Relaxed crystal structures

Ba2YbCu4O8 (Cmmm), relaxed in r2SCAN:
{"group": "Cmmm", "cell": {"a": 3.843, "b": 27.088, "c": 3.832}, "sites": [["Ba", "4i", 0, 0.1349, 0], ["Yb", "2a", 0, 0, 0], ["Cu", "4j", 0, 0.2872, 0.5], ["Cu", "4j", 0, 0.4402, 0.5], ["O", "4i", 0, 0.4483, 0], ["O", "4j", 0, 0.0516, 0.5], ["O", "4j", 0, 0.2181, 0.5], ["O", "4j", 0, 0.3546, 0.5]]}

BaCuSi2O6 (I4/m), relaxed in r2SCAN:
{"group": "I4/m", "cell": {"a": 7.116, "c": 10.989}, "sites": [["Ba", "4d", 0, 0.5, 0.25], ["Cu", "4e", 0, 0, 0.1236], ["Si", "8h", 0.267, 0.2802, 0], ["O", "16i", 0.1812, 0.2015, 0.1253], ["O", "8h", 0.2352, 0.5078, 0]]}

BaCuSi2O6 (Cmcm), relaxed in r2SCAN:
{"group": "Cmcm", "cell": {"a": 5.352, "b": 15.664, "c": 7.098}, "sites": [["Ba", "4c", 0, 0.7143, 0.25], ["Cu", "4c", 0, 0.3648, 0.25], ["Si", "8f", 0, 0.1024, 0.0228], ["O", "4a", 0, 0, 0], ["O", "4c", 0, 0.1259, 0.25], ["O", "16h", 0.249, 0.1471, 0.9429]]}

BaCuB2O5 (C2), relaxed in r2SCAN:
{"group": "C2", "cell": {"a": 6.47, "b": 9.158, "c": 4.021, "beta": 83.79}, "sites": [["Ba", "2b", 0, 0.589, 0.5], ["Cu", "2a", 0, -0.0002, 0], ["B", "4c", 0.1796, 0.2849, 0.0948], ["O", "4c", 0.2157, 0.141, 1.0288], ["O", "4c", 0.3134, 0.3648, 0.2557], ["O", "2a", 0, 0.355, 0]]}

BaCuGe2O6 (Ama2), relaxed in r2SCAN:
{"group": "Ama2", "cell": {"a": 7.318, "b": 16.114, "c": 5.445}, "sites": [["Ba", "4b", 0.25, 0.2073, 0.616], ["Cu", "4b", 0.25, 0.8619, 0.634], ["Ge", "8c", 0.0159, 0.1032, 0.1118], ["O", "4a", 0, 0, 0.0148], ["O", "4b", 0.25, 0.1346, 0.1154], ["O", "8c", 0.9461, 0.1317, 0.4014], ["O", "8c", 0.9334, 0.1662, 0.8778]]}
